Relaxed point defects in Ni2Si (Pnma)

Each is one defect in a periodic cell, named by the atoms that it adds and removes. Nearby atoms may have rearranged, and its site needn't be the most stable one. Unless it was free, the lattice is the bulk crystal's, which may come from another functional.

One interstitial Co atom (CoNi48Si24), relaxed in LDA with the lattice free:
73
Lattice="-0.0103 -11.0263 0.0298 4.9228 -7.3272 -6.9619 0.0219 14.6636 13.9295" pbc="T T T"
Ni 3.973 -4.55 -4.002
Ni 4.055 -11.928 -3.935
Ni 4.079 -8.265 -3.786
Si 3.412 -13.756 -2.747
Si 3.421 -10.108 -2.693
Si 3.5 -6.395 -2.725
Ni 2.197 -11.946 -2.017
Ni 2.266 -8.171 -2.019
Ni 2.263 -4.616 -2.03
Ni 4.737 -4.609 -1.624
Ni 4.687 -11.887 -1.524
Ni 4.732 -8.265 -1.388
Si 0.977 -10.178 -0.823
Si 1.033 -6.427 -0.792
Si 1.173 -2.798 -0.76
Ni 3.303 -6.457 -0.456
Ni 3.424 -2.718 -0.491
Ni 3.289 -10.07 -0.442
Ni 1.508 -8.339 0.385
Ni 1.768 -4.622 0.458
Si 4.073 -4.603 0.509
Ni 1.945 -0.843 0.492
Si 4.076 -0.873 0.733
Si 3.788 -8.28 0.804
Ni 0.139 -6.414 1.373
Ni 0.157 -2.757 1.381
Ni 0.174 0.795 1.407
Ni 2.596 -2.651 1.931
Ni 2.554 -6.667 1.957
Ni 2.679 0.981 2.05
Co 3.579 -4.677 2.591
Si 1.283 2.693 2.641
Si 1.339 -4.592 2.652
Si 1.391 -0.909 2.665
Ni 4.068 -0.876 3.017
Ni 4.138 2.75 3.057
Ni 0.758 -6.449 3.834
Ni 0.783 -2.756 3.865
Ni 0.845 0.889 3.892
Si 3.447 -2.753 4.087
Si 3.512 -6.424 4.212
Si 3.502 0.927 4.268
Ni 4.752 -4.485 4.455
Ni 2.268 2.774 4.849
Ni 2.229 -4.62 4.864
Ni 2.273 -0.957 4.891
Ni 4.734 -0.935 5.467
Ni 4.746 2.769 5.571
Si 1.08 -2.749 6.112
Si 1.047 0.893 6.149
Si 0.981 4.566 6.059
Ni 3.321 -2.835 6.475
Ni 3.302 0.901 6.518
Ni 3.174 4.562 6.503
Ni 4.848 6.273 6.521
Ni 1.542 2.735 7.333
Ni 1.458 6.405 7.278
Ni 1.683 -0.924 7.361
Si 3.939 -0.991 7.673
Si 3.809 2.763 7.736
Si 3.51 6.364 8.065
Ni 0.162 0.842 8.394
Ni 0.228 8.337 8.351
Ni 0.16 4.551 8.455
Ni 2.61 0.986 8.965
Ni 2.623 4.481 9.019
Ni 2.669 8.269 8.99
Si 1.185 2.721 9.628
Si 1.403 6.478 9.59
Si 1.454 10.086 9.59
Ni 0.999 4.743 10.843
Ni 0.927 0.794 10.884
Ni 0.837 8.269 10.854
